Relaxed surfaces of ArXe34Hg (P-6m2)

Miller indices refer to the conventional cell with roughly a = 13.1 Å, c = 14.3 Å. A slab's termination, or an adsorbate's site, needn't be the most stable one. Unless it was free, the lattice is the bulk crystal's, which may come from another functional.

A (21-31) slab (3 Ar, 3 Hg and 102 Xe atoms), relaxed in r2SCAN+rVV10 with the first 42 atoms held:
108
Lattice="19.0762 0 0 -2.7574 26.2584 0 0 0 26.603" pbc="T T F"
Xe 5.171 1.128 11.219
Xe 16.997 9.858 11.196
Xe 4.803 7.198 11.315
Xe 16.685 15.97 11.326
Xe 9.699 18.609 11.252
Xe 9.394 24.721 11.361
Xe 13.26 2.548 11.907
Xe 5.976 11.314 11.893
Xe -1.288 20.054 11.885
Xe 12.937 8.643 12.008
Xe 5.61 17.381 11.99
Xe -1.619 26.148 12.009
Xe 2.24 4.027 12.55
Xe 1.921 10.035 12.65
Xe 14.031 12.779 12.57
Xe 6.781 21.5 12.567
Xe 9.204 1.307 12.676
Xe 13.705 18.787 12.692
Xe 10.343 5.428 13.241
Xe 3.057 14.195 13.23
Xe 14.85 22.947 13.246
Xe 2.724 20.223 13.328
Xe 17.267 2.717 13.362
Xe 10.031 11.545 13.36
Xe -0.631 6.854 13.88
Hg 11.147 15.614 13.916
Xe 6.292 4.175 14.025
Xe -0.985 12.928 14.024
Xe 10.837 21.728 14.035
Xe 3.862 24.356 13.956
Xe 7.426 8.292 14.609
Xe 0.161 17.046 14.572
Ar 11.952 25.8 14.59
Xe 14.393 5.622 14.706
Xe 7.149 14.383 14.695
Xe -0.143 23.134 14.737
Xe 8.264 18.458 15.242
Xe 3.723 0.95 15.298
Xe 15.514 9.728 15.264
Xe 3.418 7.063 15.407
Xe 15.145 15.798 15.361
Xe 7.951 24.57 15.372
Xe 6.615 1.333 7.049
Xe 6.405 7.319 7.147
Xe 11.158 18.715 7.055
Xe 14.735 2.737 7.718
Xe 14.471 8.75 7.827
Xe 7.374 11.522 7.755
Xe 2.562 0.039 7.874
Xe 7.132 17.462 7.863
Xe 0.196 19.94 7.851
Xe 15.519 12.956 8.419
Xe 8.244 21.671 8.441
Xe 3.641 4.259 8.454
Xe 10.699 1.416 8.558
Xe 3.249 10.074 8.551
Xe 15.18 18.882 8.564
Xe 11.778 5.601 9.127
Xe 4.434 14.373 9.145
Xe 16.322 23.043 9.111
Xe 11.473 11.62 9.223
Xe 18.756 2.97 9.276
Xe 4.19 20.318 9.262
Xe 5.299 24.508 9.826
Xe 0.468 13.133 9.941
Xe 12.56 15.745 9.927
Xe 12.28 21.809 9.935
Xe 7.748 4.322 9.963
Hg 0.836 6.961 10.137
Xe 8.867 8.466 10.53
Xe 13.404 25.954 10.518
Xe 15.88 5.774 10.628
Xe 1.283 23.248 10.613
Xe 8.572 14.521 10.685
Ar 1.632 17.191 10.75
Xe 11.801 2.4 15.938
Xe 4.536 11.18 15.975
Xe 16.324 19.959 15.984
Xe 11.484 8.475 16.071
Xe 4.222 17.23 16.107
Xe 15.966 25.988 16.053
Xe 12.564 12.659 16.587
Xe 5.323 21.356 16.621
Xe 0.8 3.856 16.654
Xe 12.284 18.645 16.715
Xe 7.736 1.14 16.792
Xe 0.5 9.9 16.784
Xe 1.604 14.049 17.345
Xe 13.384 22.852 17.345
Xe 15.823 2.538 17.423
Xe 8.855 5.312 17.363
Xe 8.569 11.277 17.534
Xe 1.334 20.154 17.474
Hg 2.471 24.161 17.67
Xe 16.952 6.732 18.048
Xe 9.683 15.492 17.958
Xe 16.635 12.781 18.129
Xe 4.825 4.063 18.208
Xe 9.336 21.474 18.183
Ar 5.99 8.11 18.352
Xe -1.311 16.955 18.716
Xe 10.4 25.679 18.741
Xe -1.468 23.135 18.846
Xe 12.901 5.415 18.869
Xe 5.653 14.222 18.891
Xe 13.934 9.65 19.424
Xe 6.255 24.359 19.516
Xe 13.703 15.649 19.554

A (20-21) slab (2 Ar, 2 Hg and 68 Xe atoms), relaxed in r2SCAN+rVV10 with the first 30 atoms held:
72
Lattice="12.9074 0 0 6.4537 30.235 0 0 0 24.5518" pbc="T T F"
Xe 2.152 6.563 10.479
Xe 6.454 6.601 10.517
Xe 10.755 6.563 10.479
Xe 4.311 10.289 10.644
Xe 8.596 10.289 10.644
Xe 12.907 10.296 10.627
Xe 10.775 28.875 11.325
Xe 15.04 28.875 11.325
Xe 6.454 28.932 11.386
Xe 2.14 2.378 11.531
Xe 6.454 2.393 11.493
Xe 10.767 2.378 11.531
Xe 8.583 20.972 12.188
Xe 12.907 20.992 12.209
Xe 17.232 20.972 12.188
Xe 10.768 24.731 12.343
Xe 15.047 24.731 12.343
Xe 6.454 24.725 12.358
Xe 6.454 13.057 13.085
Xe 10.755 13.111 13.084
Xe 15.059 13.111 13.084
Xe 4.332 16.833 13.196
Xe 8.575 16.833 13.196
Xe 12.907 16.822 13.224
Xe 4.321 5.236 13.949
Xe 8.586 5.236 13.949
Xe 12.907 5.151 13.955
Xe 2.171 8.919 14.088
Ar 6.454 8.918 14.089
Xe 10.736 8.919 14.088
Xe 6.454 11.53 7.078
Xe 10.751 11.549 7.084
Xe 15.064 11.549 7.084
Xe 2.143 0.033 7.824
Xe 10.764 0.033 7.824
Xe 12.907 30.113 7.798
Xe 4.314 3.764 7.97
Xe 8.593 3.764 7.97
Xe 12.907 3.797 7.958
Xe 6.454 22.184 8.663
Xe 10.784 22.418 8.673
Xe 15.031 22.418 8.673
Xe 8.626 26.088 8.822
Xe 17.189 26.088 8.822
Ar 12.907 26.071 9.188
Xe 4.334 14.5 9.548
Xe 8.573 14.5 9.548
Xe 12.907 14.477 9.547
Xe 10.686 18.221 9.66
Xe 15.129 18.221 9.66
Hg 6.454 18.157 10.056
Hg 12.907 1.091 14.767
Xe 12.907 27.542 14.889
Xe 8.576 27.609 14.884
Xe 17.239 27.609 14.884
Xe 4.271 1.035 14.975
Xe 8.636 1.035 14.975
Xe 6.454 19.629 15.75
Xe 10.75 19.622 15.734
Xe 15.065 19.622 15.734
Xe 8.608 23.397 15.879
Xe 12.907 23.371 15.897
Xe 17.207 23.397 15.879
Xe 4.324 11.613 16.59
Xe 8.583 11.613 16.59
Xe 12.907 11.667 16.631
Xe 6.454 15.422 16.743
Xe 10.746 15.433 16.753
Xe 15.069 15.433 16.753
Xe 2.119 3.746 17.435
Xe 10.789 3.746 17.435
Xe 6.454 3.891 17.501

A (30-34) slab (4 Ar, 4 Hg and 136 Xe atoms), relaxed in r2SCAN+rVV10 with the first 54 atoms held:
144
Lattice="12.9074 0 0 0 61.4404 0 0 0 24.5254" pbc="T T F"
Xe 2.121 43.087 11.347
Xe 10.786 43.087 11.347
Xe 2.192 2.113 11.359
Hg 6.454 2.105 11.367
Xe 10.716 2.113 11.359
Xe 2.143 12.332 11.379
Xe 6.454 12.345 11.367
Xe 10.765 12.332 11.379
Xe 2.14 22.556 11.395
Xe 6.454 22.585 11.367
Xe 10.767 22.556 11.395
Xe 2.14 32.837 11.356
Xe 6.454 32.825 11.367
Xe 10.768 32.837 11.356
Xe 6.454 43.066 11.367
Xe 2.171 53.307 11.366
Ar 6.454 53.306 11.367
Xe 10.736 53.307 11.366
Xe 6.454 6.276 12.208
Xe 2.133 6.355 12.239
Xe 10.775 6.355 12.239
Xe 2.129 16.597 12.238
Xe 6.454 16.57 12.227
Xe 10.778 16.597 12.238
Xe 2.152 26.793 12.21
Xe 10.755 26.793 12.21
Xe 2.133 37.023 12.184
Xe 10.775 37.023 12.184
Xe 2.129 47.265 12.182
Xe 6.454 47.274 12.209
Xe 10.778 47.265 12.182
Xe 2.152 57.53 12.228
Xe 6.454 57.48 12.206
Xe 10.755 57.53 12.228
Xe 6.454 26.812 12.261
Xe 6.454 37.049 12.264
Ar 0 9.634 13.923
Xe 4.283 9.635 13.921
Xe 8.625 9.635 13.921
Hg 0 19.874 13.923
Xe 4.262 19.882 13.915
Xe 8.646 19.882 13.915
Xe 0 30.114 13.923
Xe 4.311 30.101 13.935
Xe 8.596 30.101 13.935
Xe 0 40.354 13.923
Xe 0 50.594 13.923
Xe 4.314 50.606 13.911
Xe 8.594 50.606 13.911
Xe 0 60.834 13.923
Xe 4.332 60.856 13.902
Xe 8.575 60.856 13.902
Xe 4.313 40.324 13.95
Xe 8.594 40.324 13.95
Xe 6.454 52.7 6.994
Xe 0 4.792 8.729
Xe 0 15.036 8.731
Xe 4.298 15.021 8.733
Xe 8.61 15.021 8.733
Xe 0 25.224 8.717
Xe 4.302 25.249 8.729
Xe 8.606 25.249 8.729
Xe 4.242 35.515 8.703
Xe 8.666 35.515 8.703
Xe 4.214 45.768 8.692
Xe 8.693 45.768 8.692
Xe 0 55.979 8.718
Xe 4.334 4.682 8.776
Xe 8.573 4.682 8.776
Xe 4.31 56.007 8.782
Xe 8.597 56.007 8.782
Ar 0 35.526 9.1
Hg 0 45.788 9.144
Xe 0 39.701 9.527
Xe 0 49.939 9.527
Xe 4.305 9.012 9.555
Xe 8.602 9.012 9.555
Xe 0 9.055 9.622
Xe 4.302 19.287 9.556
Xe 8.606 19.287 9.556
Xe 0 29.505 9.561
Xe 4.304 29.52 9.573
Xe 8.604 29.52 9.573
Xe 4.304 39.774 9.588
Xe 8.603 39.774 9.588
Xe 4.317 50.033 9.631
Xe 8.591 50.033 9.631
Xe 0 60.257 9.567
Xe 4.338 60.324 9.599
Xe 8.57 60.324 9.599
Xe 0 19.294 9.659
Xe 4.332 3.585 14.75
Xe 8.575 3.585 14.75
Xe 0 3.585 14.793
Xe 0 13.792 14.781
Xe 4.301 13.861 14.8
Xe 8.606 13.861 14.8
Xe 0 24.056 14.787
Xe 4.32 24.116 14.825
Xe 8.587 24.116 14.825
Xe 4.329 34.337 14.843
Xe 8.578 34.337 14.843
Xe 0 34.355 14.819
Xe 4.31 44.542 14.817
Xe 8.597 44.542 14.817
Xe 0 44.569 14.802
Xe 0 54.804 14.789
Xe 4.325 54.795 14.759
Xe 8.583 54.795 14.759
Ar 6.454 27.428 16.21
Hg 6.454 37.655 16.173
Xe 2.136 6.916 16.527
Xe 10.771 6.916 16.527
Xe 2.117 17.18 16.504
Xe 10.79 17.18 16.504
Xe 6.454 6.92 16.556
Xe 6.454 17.164 16.572
Xe 2.209 27.4 16.589
Xe 10.698 27.4 16.589
Xe 2.238 37.642 16.593
Xe 10.669 37.642 16.593
Xe 2.155 47.876 16.557
Xe 6.454 47.877 16.569
Xe 10.752 47.876 16.557
Xe 2.154 58.096 16.564
Xe 10.754 58.096 16.564
Xe 6.454 58.154 16.579
Xe 2.207 0.915 17.435
Xe 10.701 0.915 17.435
Xe 2.139 11.13 17.389
Xe 10.769 11.13 17.389
Xe 6.454 11.173 17.435
Xe 2.128 21.37 17.355
Xe 6.454 21.39 17.434
Xe 10.78 21.37 17.355
Xe 6.454 31.427 17.441
Xe 2.148 31.661 17.449
Xe 10.759 31.661 17.449
Xe 6.454 41.639 17.443
Xe 2.154 52.135 17.431
Xe 6.454 52.13 17.448
Xe 10.753 52.135 17.431
Xe 2.149 41.892 17.457
Xe 10.758 41.892 17.457

A (11-21) slab (2 Ar, 2 Hg and 68 Xe atoms), relaxed in r2SCAN+rVV10 with the first 29 atoms held:
72
Lattice="19.0762 0 0 5.976 18.116 0 0 0 25.5762" pbc="T T F"
Xe 15.883 3.806 10.567
Xe 7.114 15.874 10.577
Xe 8.895 6.43 11.042
Xe 13.26 0.372 11.07
Xe 4.507 12.478 11.067
Xe 4.803 5.037 11.532
Xe 15.18 17.107 11.543
Xe 19.571 11.113 11.564
Xe 2.24 1.67 12.027
Xe 16.997 7.656 12.01
Xe 12.596 13.693 12.074
Xe 17.267 0.211 12.527
Xe 12.937 6.29 12.53
Xe 8.59 12.327 12.562
Xe 10.343 2.881 13.014
Xe 5.976 8.92 13.014
Ar 20.686 14.958 13.014
Xe 6.292 1.485 13.499
Xe 20.998 7.505 13.467
Xe 16.685 13.585 13.502
Xe 18.445 4.129 13.955
Xe 14.031 10.196 14.002
Xe 9.699 16.173 14.019
Xe 14.393 2.744 14.485
Xe 10.031 8.818 14.496
Xe 5.61 14.812 14.465
Xe 7.426 5.368 14.987
Xe 22.133 11.429 14.961
Xe 17.788 17.441 14.959
Xe 14.728 1.497 7.045
Xe 5.957 13.573 7.034
Xe 10.663 0.037 7.539
Xe 6.438 6.11 7.48
Ar 10.332 7.48 7.452
Xe 20.961 12.049 7.547
Xe 3.616 2.876 8.059
Xe 18.474 8.439 8.094
Xe 14.06 14.727 8.05
Xe 14.332 7.304 8.487
Xe 10.018 13.368 8.55
Xe 18.763 1.358 8.589
Xe 11.763 3.943 9.052
Xe 7.421 9.987 9.055
Xe 22.117 16.007 9.099
Xe 7.728 2.537 9.543
Xe 3.382 8.485 9.54
Xe 18.125 14.621 9.595
Xe 15.546 11.184 10.02
Xe 11.116 17.286 10.012
Hg 19.902 5.14 10.306
Xe 11.483 9.827 10.533
Xe 3.39 3.992 15.511
Xe 18.094 10.027 15.5
Xe 13.686 16.028 15.514
Hg 11.174 12.625 15.722
Xe 0.82 0.548 15.999
Xe 15.499 6.658 16.008
Xe 21.818 17.269 16.429
Xe 11.496 5.239 16.497
Xe 7.217 11.256 16.477
Xe 8.891 1.836 16.993
Xe 4.498 7.924 16.99
Xe 19.234 13.921 16.981
Xe 4.86 0.489 17.538
Xe 19.554 6.5 17.506
Xe 15.11 12.563 17.467
Xe 8.475 15.024 17.934
Xe 16.988 3.063 17.977
Xe 12.47 9.266 17.962
Xe 12.93 1.61 18.507
Xe 8.511 7.617 18.541
Xe 23.353 13.733 18.493

A (10-11) slab (2 Ar, 2 Hg and 68 Xe atoms), relaxed in r2SCAN+rVV10 with the first 39 atoms held:
72
Lattice="12.9074 0 0 6.4537 17.9514 0 0 0 31.7931" pbc="T T F"
Xe 4.325 10.683 11.571
Xe 8.583 10.683 11.571
Xe 12.907 10.655 11.564
Hg 6.454 14.166 12.772
Xe 10.716 14.173 12.763
Xe 15.099 14.173 12.763
Xe 4.321 0.545 13.03
Xe 8.586 0.545 13.03
Xe 12.907 0.463 13.011
Xe 2.171 4.031 14.228
Ar 6.454 4.03 14.23
Xe 10.736 4.031 14.228
Xe 6.454 8.282 14.466
Xe 10.755 8.334 14.481
Xe 15.059 8.334 14.481
Xe 12.907 11.846 15.688
Xe 4.332 11.864 15.664
Xe 8.575 11.864 15.664
Xe 8.583 16.118 15.897
Xe 12.907 16.132 15.922
Xe 17.232 16.118 15.897
Xe 4.314 1.72 17.132
Xe 8.594 1.72 17.132
Xe 12.907 1.71 17.145
Xe 4.321 5.982 17.356
Xe 8.586 5.982 17.356
Xe 12.907 6.019 17.432
Xe 6.454 9.526 18.603
Xe 10.767 9.5 18.635
Xe 15.048 9.5 18.635
Xe 10.755 13.811 18.839
Xe 15.059 13.811 18.839
Xe 6.454 13.837 18.886
Xe 8.596 17.33 20.075
Xe 12.907 17.341 20.061
Xe 17.218 17.33 20.075
Xe 2.129 3.723 20.318
Xe 6.454 3.694 20.311
Xe 10.778 3.723 20.318
Xe 12.879 5.097 7.039
Xe 4.354 5.091 7.063
Xe 10.745 8.649 8.344
Xe 6.461 8.664 8.341
Xe 15.065 8.654 8.342
Xe 6.453 12.971 8.647
Xe 10.756 12.952 8.551
Xe 15.059 12.954 8.551
Xe 12.907 16.507 9.807
Xe 8.587 16.457 9.877
Xe 17.228 16.458 9.878
Xe 2.147 2.802 10.042
Xe 10.749 2.808 10.036
Xe 6.459 2.847 10.11
Xe 4.309 6.335 11.32
Xe 8.594 6.337 11.327
Xe 12.91 6.34 11.291
Hg 12.964 7.158 21.391
Xe 4.266 7.224 21.537
Xe 8.668 7.245 21.53
Xe 12.861 11.448 21.778
Xe 4.291 11.512 21.849
Xe 8.558 11.523 21.85
Ar 6.437 15.032 22.722
Xe 10.685 15.03 23.069
Xe 15.094 15.035 23.072
Xe 12.917 1.252 23.314
Xe 4.337 1.37 23.276
Xe 8.631 1.419 23.291
Xe 2.166 4.86 24.445
Xe 10.868 5.061 24.429
Xe 6.491 4.996 24.531
Xe 14.805 9.09 24.692

A (11-20) slab (2 Ar, 2 Hg and 68 Xe atoms), relaxed in r2SCAN+rVV10 with the first 48 atoms held:
72
Lattice="14.0464 0 0 0 22.3563 0 0 0 29.3957" pbc="T T F"
Xe 3.55 1.268 11.471
Xe 10.496 1.268 11.471
Xe 0 3.726 11.471
Hg 7.023 3.726 11.471
Xe 3.474 8.715 11.471
Xe 10.573 8.715 11.471
Ar 0 11.178 11.471
Xe 7.023 11.178 11.471
Xe 3.524 16.145 11.471
Xe 10.523 16.145 11.471
Xe 0 18.63 11.471
Xe 7.023 18.63 11.471
Xe 0 -0.002 13.642
Xe 7.023 0.041 13.611
Xe 3.55 4.955 13.6
Xe 10.496 4.955 13.6
Xe 7.023 7.422 13.592
Xe 0 7.47 13.614
Xe 3.474 12.409 13.604
Xe 10.573 12.409 13.604
Xe 0 14.888 13.611
Xe 3.524 19.873 13.623
Xe 10.523 19.873 13.623
Xe 7.023 14.893 13.663
Xe 7.023 3.715 15.733
Xe 3.474 1.231 15.792
Xe 10.573 1.231 15.792
Xe 0 3.71 15.785
Xe 3.524 8.695 15.773
Xe 10.523 8.695 15.773
Xe 0 11.176 15.754
Xe 7.023 11.219 15.784
Xe 3.55 16.133 15.796
Xe 10.496 16.133 15.796
Xe 0 18.648 15.782
Xe 7.023 18.601 15.803
Ar 0 0 17.925
Xe 7.023 0 17.925
Xe 3.524 4.967 17.925
Xe 10.523 4.967 17.925
Xe 0 7.452 17.925
Xe 7.023 7.452 17.925
Xe 3.55 12.446 17.925
Xe 10.496 12.446 17.925
Xe 0 14.904 17.925
Hg 7.023 14.904 17.925
Xe 3.474 19.894 17.925
Xe 10.573 19.894 17.925
Xe 3.503 1.234 7.027
Xe 10.543 1.234 7.027
Xe 0 3.803 7.061
Xe 7.023 3.761 7.105
Xe 0 7.56 9.243
Xe 3.523 19.853 9.232
Xe 10.524 19.853 9.232
Xe 0 0.026 9.288
Xe 7.023 0.083 9.312
Xe 3.546 4.953 9.32
Xe 10.5 4.953 9.32
Xe 7.023 7.438 9.313
Xe 0 11.204 20.108
Xe 7.023 11.261 20.083
Xe 3.546 16.131 20.076
Xe 10.5 16.131 20.076
Xe 7.023 18.616 20.083
Xe 3.523 8.675 20.164
Xe 10.524 8.675 20.164
Xe 0 18.738 20.152
Xe 7.023 14.939 22.291
Xe 0 14.981 22.334
Xe 3.503 12.413 22.369
Xe 10.543 12.413 22.369

A (0001) slab (1 Ar, 1 Hg and 34 Xe atoms), relaxed in r2SCAN+rVV10 with the first 18 atoms held:
36
Lattice="12.9074 0 0 -6.4537 11.1782 0 0 0 24.8732" pbc="T T F"
Xe 4.302 2.484 10.65
Xe 8.606 2.484 10.65
Xe -2.129 6.223 10.623
Xe 2.129 6.223 10.623
Xe 6.454 6.211 10.65
Xe 0 9.911 10.623
Xe 0 2.463 10.699
Xe -4.321 9.947 10.699
Xe 4.321 9.947 10.699
Ar 0 0 14.173
Xe 4.283 0.002 14.173
Xe 8.625 0.002 14.173
Xe 2.143 3.708 14.173
Xe 6.454 3.726 14.173
Xe 10.765 3.708 14.173
Xe 0 7.452 14.173
Xe 4.314 7.468 14.173
Xe 8.594 7.468 14.173
Xe 0 0 7.112
Xe 6.454 3.726 7.075
Xe -2.121 3.769 7.091
Xe 2.121 3.769 7.091
Xe -4.25 7.457 7.091
Xe 4.25 7.457 7.091
Xe -2.129 11.13 7.091
Xe 2.129 11.13 7.091
Hg 0 7.452 7.41
Xe 0 2.464 17.675
Xe -2.152 6.21 17.739
Xe 2.152 6.21 17.739
Xe -4.32 9.946 17.675
Xe 0 9.937 17.739
Xe 4.32 9.946 17.675
Xe 4.304 2.485 17.752
Xe 8.604 2.485 17.752
Xe 6.454 6.209 17.752
